Relaxed structures: Ni6SiSb

In Ni6SiSb, one Si atom in 4 was replaced by Cu, Sn or Bi. All runs used one cell of 32 atoms, in which the atoms and the lattice relaxed.

Ni6SiSb (P4/mmm), relaxed in r2SCAN+SOC:
{"group": "P4/mmm", "cell": {"a": 3.595, "c": 7.11}, "sites": [["Ni", "1a", 0, 0, 0], ["Ni", "1b", 0, 0, 0.5], ["Ni", "4i", 0, 0.5, 0.2314], ["Sb", "1d", 0.5, 0.5, 0.5], ["Si", "1c", 0.5, 0.5, 0]]}

Cu substituting for Si in Ni6SiSb (P4/mmm), 1 in 4, relaxed in r2SCAN:
{"group": "I4/mmm", "cell": {"a": 7.207, "c": 14.178}, "sites": [["Cu", "2a", 0, 0, 0], ["Ni", "8f", 0.25, 0.25, 0.25], ["Ni", "8h", 0.2476, 0.2476, 0.5], ["Ni", "16n", 0, 0.2474, 0.3832], ["Ni", "16n", 0, 0.2561, 0.1164], ["Sb", "4d", 0, 0.5, 0.25], ["Sb", "4e", 0, 0, 0.246], ["Si", "2b", 0, 0, 0.5], ["Si", "4c", 0, 0.5, 0]]}

Cu substituting for Si in Ni6SiSb (P4/mmm), 1 in 4, relaxed in PBEsol:
{"group": "I4/mmm", "cell": {"a": 7.186, "c": 14.158}, "sites": [["Cu", "2b", 0, 0, 0.5], ["Ni", "8f", 0.25, 0.25, 0.25], ["Ni", "8h", 0.2479, 0.2479, 0], ["Ni", "16n", 0, 0.2476, 0.1171], ["Ni", "16n", 0, 0.2554, 0.3833], ["Sb", "4d", 0, 0.5, 0.25], ["Sb", "4e", 0, 0, 0.2536], ["Si", "2a", 0, 0, 0], ["Si", "4c", 0, 0.5, 0]]}

Cu substituting for Si in Ni6SiSb (P4/mmm), 1 in 4, relaxed in r2SCAN+SOC:
{"group": "I4/mmm", "cell": {"a": 7.206, "c": 14.179}, "sites": [["Cu", "2a", 0, 0, 0], ["Ni", "8f", 0.25, 0.25, 0.25], ["Ni", "8h", 0.2475, 0.2475, 0.5], ["Ni", "16n", 0, 0.2474, 0.3832], ["Ni", "16n", 0, 0.2561, 0.1164], ["Sb", "4d", 0, 0.5, 0.25], ["Sb", "4e", 0, 0, 0.2459], ["Si", "2b", 0, 0, 0.5], ["Si", "4c", 0, 0.5, 0]]}

Cu substituting for Si in Ni6SiSb (P4/mmm), 1 in 4, relaxed in HSE06:
{"group": "I4/mmm", "cell": {"a": 7.201, "c": 14.138}, "sites": [["Cu", "2b", 0, 0, 0.5], ["Ni", "8f", 0.25, 0.25, 0.25], ["Ni", "8h", 0.2462, 0.2462, 0], ["Ni", "16n", 0, 0.2465, 0.1176], ["Ni", "16n", 0, 0.258, 0.383], ["Sb", "4d", 0, 0.5, 0.25], ["Sb", "4e", 0, 0, 0.2551], ["Si", "2a", 0, 0, 0], ["Si", "4c", 0, 0.5, 0]]}

Sn substituting for Si in Ni6SiSb (P4/mmm), 1 in 4, relaxed in r2SCAN:
{"group": "I4/mmm", "cell": {"a": 7.239, "c": 14.362}, "sites": [["Ni", "8f", 0.25, 0.25, 0.25], ["Ni", "8h", 0.2443, 0.2443, 0], ["Ni", "16n", 0, 0.2467, 0.1166], ["Ni", "16n", 0, 0.2616, 0.3803], ["Sb", "4d", 0, 0.5, 0.25], ["Sb", "4e", 0, 0, 0.2516], ["Si", "2a", 0, 0, 0], ["Si", "4c", 0, 0.5, 0], ["Sn", "2b", 0, 0, 0.5]]}

Sn substituting for Si in Ni6SiSb (P4/mmm), 1 in 4, relaxed in PBEsol:
{"group": "I4/mmm", "cell": {"a": 7.22, "c": 14.33}, "sites": [["Ni", "8f", 0.25, 0.25, 0.25], ["Ni", "8h", 0.2444, 0.2444, 0], ["Ni", "16n", 0, 0.2469, 0.117], ["Ni", "16n", 0, 0.2611, 0.3801], ["Sb", "4d", 0, 0.5, 0.25], ["Sb", "4e", 0, 0, 0.2516], ["Si", "2a", 0, 0, 0], ["Si", "4c", 0, 0.5, 0], ["Sn", "2b", 0, 0, 0.5]]}

Sn substituting for Si in Ni6SiSb (P4/mmm), 1 in 4, relaxed in r2SCAN+SOC:
{"group": "I4/mmm", "cell": {"a": 7.239, "c": 14.363}, "sites": [["Ni", "8f", 0.25, 0.25, 0.25], ["Ni", "8h", 0.2444, 0.2444, 0], ["Ni", "16n", 0, 0.2468, 0.1166], ["Ni", "16n", 0, 0.2616, 0.3803], ["Sb", "4d", 0, 0.5, 0.25], ["Sb", "4e", 0, 0, 0.2516], ["Si", "2a", 0, 0, 0], ["Si", "4c", 0, 0.5, 0], ["Sn", "2b", 0, 0, 0.5]]}

Sn substituting for Si in Ni6SiSb (P4/mmm), 1 in 4, relaxed in HSE06:
{"group": "I4/mmm", "cell": {"a": 7.229, "c": 14.314}, "sites": [["Ni", "8f", 0.25, 0.25, 0.25], ["Ni", "8h", 0.2447, 0.2447, 0], ["Ni", "16n", 0, 0.2466, 0.1169], ["Ni", "16n", 0, 0.2616, 0.38], ["Sb", "4d", 0, 0.5, 0.25], ["Sb", "4e", 0, 0, 0.2516], ["Si", "2a", 0, 0, 0], ["Si", "4c", 0, 0.5, 0], ["Sn", "2b", 0, 0, 0.5]]}

Bi substituting for Si in Ni6SiSb (P4/mmm), 1 in 4, relaxed in r2SCAN:
{"group": "I4/mmm", "cell": {"a": 7.264, "c": 14.428}, "sites": [["Bi", "2b", 0, 0, 0.5], ["Ni", "8f", 0.25, 0.25, 0.25], ["Ni", "8h", 0.2409, 0.2409, 0], ["Ni", "16n", 0, 0.2463, 0.1168], ["Ni", "16n", 0, 0.2655, 0.3792], ["Sb", "4d", 0, 0.5, 0.25], ["Sb", "4e", 0, 0, 0.251], ["Si", "2a", 0, 0, 0], ["Si", "4c", 0, 0.5, 0]]}

Bi substituting for Si in Ni6SiSb (P4/mmm), 1 in 4, relaxed in PBEsol:
{"group": "I4/mmm", "cell": {"a": 7.244, "c": 14.393}, "sites": [["Bi", "2b", 0, 0, 0.5], ["Ni", "8f", 0.25, 0.25, 0.25], ["Ni", "8h", 0.2412, 0.2412, 0], ["Ni", "16n", 0, 0.2465, 0.1172], ["Ni", "16n", 0, 0.2648, 0.379], ["Sb", "4d", 0, 0.5, 0.25], ["Sb", "4e", 0, 0, 0.2511], ["Si", "2a", 0, 0, 0], ["Si", "4c", 0, 0.5, 0]]}

Bi substituting for Si in Ni6SiSb (P4/mmm), 1 in 4, relaxed in r2SCAN+SOC:
{"group": "I4/mmm", "cell": {"a": 7.264, "c": 14.429}, "sites": [["Bi", "2a", 0, 0, 0], ["Ni", "8f", 0.25, 0.25, 0.25], ["Ni", "8h", 0.2407, 0.2407, 0.5], ["Ni", "16n", 0, 0.2463, 0.3831], ["Ni", "16n", 0, 0.2654, 0.1208], ["Sb", "4d", 0, 0.5, 0.25], ["Sb", "4e", 0, 0, 0.2491], ["Si", "2b", 0, 0, 0.5], ["Si", "4c", 0, 0.5, 0]]}

Bi substituting for Si in Ni6SiSb (P4/mmm), 1 in 4, relaxed in HSE06:
{"group": "I4/mmm", "cell": {"a": 7.252, "c": 14.373}, "sites": [["Bi", "2b", 0, 0, 0.5], ["Ni", "8f", 0.25, 0.25, 0.25], ["Ni", "8h", 0.2418, 0.2418, 0], ["Ni", "16n", 0, 0.2463, 0.117], ["Ni", "16n", 0, 0.265, 0.3789], ["Sb", "4d", 0, 0.5, 0.25], ["Sb", "4e", 0, 0, 0.2508], ["Si", "2a", 0, 0, 0], ["Si", "4c", 0, 0.5, 0]]}
